Relaxed point defects in Eu2Mo3O12 (C2/c)

Each is one defect in a periodic cell, named by the atoms that it adds and removes. Nearby atoms may have rearranged, and its site needn't be the most stable one. Unless it was free, the lattice is the bulk crystal's, which may come from another functional.

One O vacancy (Eu12Mo18O71, net moment 74 μB), relaxed in r2SCAN:
101
Lattice="0 11.4346 0 -11.1574 -5.7173 -0.0028 -25.9988 -11.4346 11.1239" pbc="T T T"
Mo -10.416 -0.927 0.004
O -8.086 -3.226 0.521
O -8.751 -0.561 0.479
O -1.311 -0.523 0.528
O -4.287 2.454 0.492
O -4.942 5.252 0.542
O -11.728 2.53 0.591
Mo -6.515 4.369 0.846
Mo -2.764 9.915 0.847
Eu -6.531 -1.469 1.009
O -4.254 -0.626 1.014
Eu -2.825 4.194 1.04
Eu -10.192 4.321 1.036
O -8.029 5.245 1.148
O -12.445 -3.432 1.23
O -11.546 -0.878 1.313
O -8.799 2.315 1.27
O -4.967 8.085 1.271
O -6.288 3.45 2.319
O -14.377 0.381 2.449
O -7.023 0.399 2.414
O -13.683 3.415 2.379
O -10.741 6.121 2.456
Mo -12.129 -4.305 2.77
Mo -15.761 1.4 2.761
Mo -8.393 1.408 2.787
O -13.514 -5.307 3.132
O -9.736 0.348 3.134
O -17.152 0.395 3.071
O -17.952 -8.016 3.208
O -14.12 -2.371 3.212
O -10.454 3.404 3.217
O -11.608 -3.285 4.165
O -19.126 -3.373 4.266
O -15.4 2.338 4.254
O -16.198 -6.262 4.427
O -19.905 -0.527 4.43
O -12.493 -0.513 4.49
Eu -17.673 -1.424 4.563
Eu -13.957 4.32 4.606
Eu -21.414 -7.061 4.698
Mo -17.691 -7.15 4.721
Mo -13.947 -1.472 4.726
Mo -21.39 -1.426 4.721
O -15.449 -0.491 5.035
O -22.9 -0.441 5.042
O -19.887 -8.843 5.091
O -19.189 -6.168 5.077
O -16.11 -3.157 5.064
O -12.421 2.564 5.076
O -24.745 -8.283 6.05
O -21.058 -2.535 6.042
O -18.018 0.479 6.038
O -17.35 3.159 6.028
O -21.758 -5.223 6.132
O -14.296 -5.248 6.089
Mo -15.808 -4.274 6.389
Mo -23.267 -4.236 6.418
Mo -19.515 1.458 6.391
Eu -15.818 1.408 6.495
Eu -23.233 -10.032 6.572
Eu -19.526 -4.281 6.566
O -17.291 -5.182 6.659
O -24.739 -5.147 6.724
O -20.993 0.545 6.68
O -25.495 -2.359 6.833
O -18.057 -2.361 6.834
O -21.809 -8.043 6.89
O -26.755 -9.12 7.904
O -23.024 -3.343 7.923
O -19.268 2.29 7.924
O -27.451 -6.115 7.993
O -23.733 -0.418 8.04
O -20.072 -6.104 8.059
Mo -28.797 -7.17 8.336
Mo -25.101 -1.454 8.345
Mo -21.425 -7.142 8.406
O -26.477 -11.87 8.671
O -30.163 -6.15 8.691
O -27.151 -3.327 8.725
O -23.37 -9.188 8.826
O -30.879 -9.13 8.796
O -22.816 -6.143 8.78
O -32.12 -13.808 9.874
O -29.16 -10.964 9.948
O -28.377 -8.057 9.859
O -24.731 -2.375 9.867
Eu -26.969 -10.049 10.09
Eu -34.269 -9.879 10.116
O -32.871 -5.28 10.096
O -25.618 -5.179 10.056
Eu -30.717 -4.344 10.113
Mo -34.37 -15.785 10.339
Mo -30.637 -10.053 10.274
O -25.433 -8.17 10.342
Mo -27.201 -4.02 10.324
O -32.179 -10.966 10.633
O -35.938 -5.231 10.633
O -28.901 -2.754 10.621
O -32.81 -8.185 10.653
O -28.396 -5.29 10.659
